Relaxed structures: Fm-3m YN(100) on Pmc21 ScAlN2(010) [wurtzite (10-10)]

4 cells of YN(100) on 3 of ScAlN2(010), with [001] along [001]; the film is strained by +2.0% and +1.0% in the plane and −0.4% along its normal. The learned potential PET-MAD placed the film on the substrate, for up to three pairs of terminations. DFT then relaxed up to 6 Å on each side of the interface, with the rest of the substrate held and the rest of the film rigid, and the same atoms of each slab alone.

The interface (24 Al, 88 N, 24 Sc and 40 Y atoms), relaxed in r2SCAN+rVV10:
176
Lattice="0 4.9339 0 -9.9652 0 0 0 0 60.48" pbc="T T F"
N -6.65 2.862 7.331
N -3.328 2.862 7.331
N -0.006 2.862 7.331
Sc -6.649 4.903 7.306
Sc -3.328 4.903 7.306
Sc -0.006 4.903 7.306
Al -8.311 2.433 8.168
Al -4.989 2.433 8.168
Al -1.668 2.433 8.168
N -8.311 0.511 8.313
N -4.989 0.511 8.313
N -1.667 0.511 8.313
N -8.31 2.97 9.982
N -4.988 2.97 9.982
N -1.666 2.97 9.982
Al -8.309 4.844 10.102
Al -4.988 4.844 10.102
Al -1.666 4.844 10.102
N -6.648 0.309 11.007
N -3.326 0.309 11.007
N -0.005 0.309 11.007
Sc -6.647 2.473 11.055
Sc -3.325 2.473 11.055
Sc -0.004 2.473 11.055
Sc -6.644 0.003 13.124
Sc -3.322 0.003 13.124
Sc 0 0.003 13.124
N -6.644 2.775 13.172
N -3.322 2.775 13.172
N 0 2.775 13.172
Al -8.304 2.375 14.099
Al -4.983 2.375 14.099
Al -1.661 2.375 14.099
N -8.304 0.497 14.218
N -4.983 0.497 14.218
N -1.661 0.497 14.218
N -8.304 2.964 15.87
N -4.983 2.964 15.87
N -1.661 2.964 15.87
Al -8.304 4.842 15.989
Al -4.983 4.842 15.989
Al -1.661 4.842 15.989
N -6.644 0.308 16.916
N -3.322 0.308 16.916
N 0 0.308 16.916
Sc -6.644 2.47 16.964
Sc -3.322 2.47 16.964
Sc 0 2.47 16.964
Sc -6.644 0.003 19.039
Sc -3.322 0.003 19.039
Sc 0 0.003 19.039
N -6.644 2.775 19.087
N -3.322 2.775 19.087
N 0 2.775 19.087
Al -8.304 2.375 20.014
Al -4.983 2.375 20.014
Al -1.661 2.375 20.014
N -8.304 0.497 20.133
N -4.983 0.497 20.133
N -1.661 0.497 20.133
N -8.304 2.964 21.786
N -4.983 2.964 21.786
N -1.661 2.964 21.786
Al -8.304 4.842 21.904
Al -4.983 4.842 21.904
Al -1.661 4.842 21.904
N -6.644 0.308 22.832
N -3.322 0.308 22.832
N 0 0.308 22.832
Sc -6.644 2.47 22.88
Sc -3.322 2.47 22.88
Sc 0 2.47 22.88
Sc -6.705 4.933 24.924
Sc -3.26 4.933 24.924
Sc 0 0.014 25.004
N -6.703 2.778 24.973
N -3.263 2.778 24.973
N 0 2.783 25.053
Al -4.983 2.368 25.739
N -4.983 0.506 25.851
Al -8.321 2.378 25.999
Al -1.645 2.378 25.999
N -8.316 0.494 26.119
N -1.65 0.494 26.119
N -4.983 2.995 27.455
Al -4.982 4.877 27.608
N -8.278 2.96 27.824
N -1.688 2.96 27.825
Al -8.268 4.872 27.932
Al -1.699 4.872 27.933
N -6.494 0.36 28.656
N -3.471 0.361 28.656
Sc -6.46 2.456 28.66
Sc -3.507 2.455 28.661
N 0 0.329 28.85
Sc 0 2.478 28.908
N -4.985 2.6 30.64
Y -4.991 0.119 30.719
Y -0.001 0.106 31.225
N -9.964 2.583 31.217
Y -7.524 2.623 31.494
Y -2.442 2.624 31.493
N -7.531 4.933 31.525
N -2.424 4.932 31.526
N -7.444 2.58 33.747
N -2.521 2.58 33.746
Y -7.437 0.127 33.765
Y -2.529 0.127 33.765
N -9.964 0.151 33.839
Y -4.983 2.585 33.843
Y 0 2.58 33.812
N -4.982 0.151 33.87
N -7.474 0.12 36.216
Y -4.982 0.12 36.216
N -2.491 0.12 36.216
Y 0 0.12 36.216
Y -7.474 2.587 36.216
N -4.982 2.587 36.216
Y -2.491 2.587 36.216
N 0 2.587 36.216
Y -7.474 0.12 38.649
N -4.982 0.12 38.649
Y -2.491 0.12 38.649
N 0 0.12 38.649
N -7.474 2.587 38.649
Y -4.982 2.587 38.649
N -2.491 2.587 38.649
Y 0 2.587 38.649
N -7.474 0.12 41.083
Y -4.982 0.12 41.083
N -2.491 0.12 41.083
Y 0 0.12 41.083
Y -7.474 2.587 41.083
N -4.982 2.587 41.083
Y -2.491 2.587 41.083
N 0 2.587 41.083
Y -7.474 0.12 43.516
N -4.982 0.12 43.516
Y -2.491 0.12 43.516
N 0 0.12 43.516
N -7.474 2.587 43.516
Y -4.982 2.587 43.516
N -2.491 2.587 43.516
Y 0 2.587 43.516
N -7.474 0.12 45.949
Y -4.982 0.12 45.949
N -2.491 0.12 45.949
Y 0 0.12 45.949
Y -7.474 2.587 45.949
N -4.982 2.587 45.949
Y -2.491 2.587 45.949
N 0 2.587 45.949
Y -7.474 0.12 48.382
N -4.982 0.12 48.382
Y -2.491 0.12 48.382
N 0 0.12 48.382
N -7.474 2.587 48.382
Y -4.982 2.587 48.382
N -2.491 2.587 48.382
Y 0 2.587 48.382
Y -9.961 0.119 50.819
N -7.478 0.119 50.836
Y -4.979 0.119 50.819
N -2.495 0.119 50.836
Y -7.47 2.586 50.819
N -4.987 2.586 50.836
Y -2.487 2.586 50.819
N -0.004 2.586 50.836
N -4.986 0.117 53.148
N -0.003 0.117 53.148
N -7.477 2.583 53.148
N -2.495 2.583 53.148
Y -7.474 0.116 53.177
Y -2.491 0.116 53.177
Y -4.982 2.583 53.177
Y 0 2.583 53.177

The strained slab of Fm-3m YN(100) alone (40 N and 40 Y atoms), relaxed in r2SCAN+rVV10:
80
Lattice="0 4.9339 0 -9.9652 0 0 0 0 35.84" pbc="T T F"
Y -4.982 0.127 7.048
Y 0.001 0.127 7.048
Y -7.473 2.594 7.048
Y -2.491 2.594 7.048
N -7.474 0.13 7.088
N -2.492 0.129 7.088
N -4.983 2.597 7.088
N 0 2.596 7.088
Y -7.473 0.127 9.409
N -4.982 0.129 9.39
Y -2.49 0.127 9.409
N 0 0.128 9.39
Y -9.964 2.594 9.409
N -7.474 2.595 9.39
Y -4.981 2.594 9.409
N -2.491 2.596 9.39
N -7.473 0.129 11.839
Y -4.982 0.129 11.839
N -2.49 0.129 11.839
Y 0.001 0.129 11.839
Y -7.473 2.595 11.839
N -4.982 2.595 11.839
Y -2.49 2.595 11.839
N 0.001 2.595 11.839
Y -7.473 0.129 14.272
N -4.982 0.129 14.272
Y -2.49 0.129 14.272
N 0.001 0.129 14.272
N -7.473 2.595 14.272
Y -4.982 2.595 14.272
N -2.49 2.595 14.272
Y 0.001 2.595 14.272
N -7.473 0.129 16.705
Y -4.982 0.129 16.705
N -2.49 0.129 16.705
Y 0.001 0.129 16.705
Y -7.473 2.595 16.705
N -4.982 2.595 16.705
Y -2.49 2.595 16.705
N 0.001 2.595 16.705
Y -7.473 0.129 19.138
N -4.982 0.129 19.138
Y -2.49 0.129 19.138
N 0.001 0.129 19.138
N -7.473 2.595 19.138
Y -4.982 2.595 19.138
N -2.49 2.595 19.138
Y 0.001 2.595 19.138
N -7.473 0.129 21.571
Y -4.982 0.129 21.571
N -2.49 0.129 21.571
Y 0.001 0.129 21.571
Y -7.473 2.595 21.571
N -4.982 2.595 21.571
Y -2.49 2.595 21.571
N 0.001 2.595 21.571
Y -7.473 0.129 24.004
N -4.982 0.129 24.004
Y -2.49 0.129 24.004
N 0.001 0.129 24.004
N -7.473 2.595 24.004
Y -4.982 2.595 24.004
N -2.49 2.595 24.004
Y 0.001 2.595 24.004
Y -9.961 0.128 26.441
Y -4.978 0.128 26.441
Y -7.469 2.594 26.441
Y -2.487 2.594 26.441
N -7.477 0.128 26.459
N -2.495 0.128 26.459
N -4.986 2.595 26.459
N -0.003 2.595 26.459
Y -7.473 0.124 28.8
N -4.985 0.125 28.77
Y -2.49 0.124 28.8
N -0.003 0.125 28.77
N -7.477 2.592 28.77
Y -4.982 2.591 28.8
N -2.494 2.592 28.77
Y 0.001 2.591 28.8
